Relaxed surfaces of AcRu2Ge2 (I4/mmm)

Miller indices refer to the conventional cell with roughly a = 4.3 Å, c = 10.6 Å. A slab's termination, or an adsorbate's site, needn't be the most stable one. Unless it was free, the lattice is the bulk crystal's, which may come from another functional.

A (001) slab with Ac beyond the crystal's formula (3 Ac, 4 Ge and 4 Ru atoms), relaxed in r2SCAN:
11
Lattice="4.3536 0 0 0 4.3536 0 0 0 26.2453" pbc="T T F"
Ac 0 0 8.222
Ge 2.177 2.177 9.258
Ru 2.177 0 10.483
Ru 0 2.177 10.483
Ge 0 0 11.645
Ac 2.177 2.177 13.123
Ge 0 0 14.601
Ru 2.177 0 15.763
Ru 0 2.177 15.763
Ge 2.177 2.177 16.987
Ac 0 0 18.023

A (001) slab with Ac2Ge2 beyond the crystal's formula (6 Ac, 10 Ge and 8 Ru atoms), relaxed in r2SCAN:
24
Lattice="6.157 0 0 0 6.157 0 0 0 29.2352" pbc="T T F"
Ge 0 0 8.375
Ac 3.078 0 9.488
Ac 0 3.078 9.488
Ge 3.078 3.078 10.85
Ge 0 0 10.911
Ru 1.551 1.551 12.037
Ru 4.606 1.551 12.037
Ru 1.551 4.606 12.037
Ru 4.606 4.606 12.037
Ge 3.078 0 13.149
Ge 0 3.078 13.149
Ac 0 0 14.618
Ac 3.078 3.078 14.618
Ge 3.078 0 16.086
Ge 0 3.078 16.086
Ru 1.551 1.551 17.198
Ru 4.606 1.551 17.198
Ru 1.551 4.606 17.198
Ru 4.606 4.606 17.198
Ge 0 0 18.324
Ge 3.078 3.078 18.386
Ac 3.078 0 19.748
Ac 0 3.078 19.748
Ge 0 0 20.86

A (001) slab (4 Ac, 8 Ge and 8 Ru atoms), relaxed in r2SCAN:
20
Lattice="6.157 0 0 0 6.157 0 0 0 26.2453" pbc="T T F"
Ac 0 0 8.352
Ge 3.078 0 9.405
Ge 0 3.078 9.405
Ru 1.555 1.555 10.545
Ru 4.602 1.555 10.545
Ru 1.555 4.602 10.545
Ru 4.602 4.602 10.545
Ge 0 0 11.689
Ge 3.078 3.078 11.664
Ac 3.078 0 13.123
Ac 0 3.078 13.123
Ge 0 0 14.556
Ge 3.078 3.078 14.581
Ru 1.555 1.555 15.7
Ru 4.602 1.555 15.7
Ru 1.555 4.602 15.7
Ru 4.602 4.602 15.7
Ge 3.078 0 16.84
Ge 0 3.078 16.84
Ac 0 0 17.893

A (001) slab with Ge2 beyond the crystal's formula (4 Ac, 10 Ge and 8 Ru atoms), relaxed in r2SCAN:
22
Lattice="6.157 0 0 0 6.157 0 0 0 26.2453" pbc="T T F"
Ac 3.078 3.078 8.264
Ge 0 0 8.762
Ge 3.078 0 9.329
Ge 0 3.078 9.329
Ru 1.504 1.504 10.498
Ru 4.653 1.504 10.498
Ru 1.504 4.653 10.498
Ru 4.653 4.653 10.498
Ge 3.078 3.078 11.634
Ge 0 0 11.75
Ac 3.078 0 13.123
Ac 0 3.078 13.123
Ge 0 0 14.495
Ge 3.078 3.078 14.611
Ru 1.504 1.504 15.748
Ru 4.653 1.504 15.748
Ru 1.504 4.653 15.748
Ru 4.653 4.653 15.748
Ge 3.078 0 16.917
Ge 0 3.078 16.917
Ge 0 0 17.483
Ac 3.078 3.078 17.981
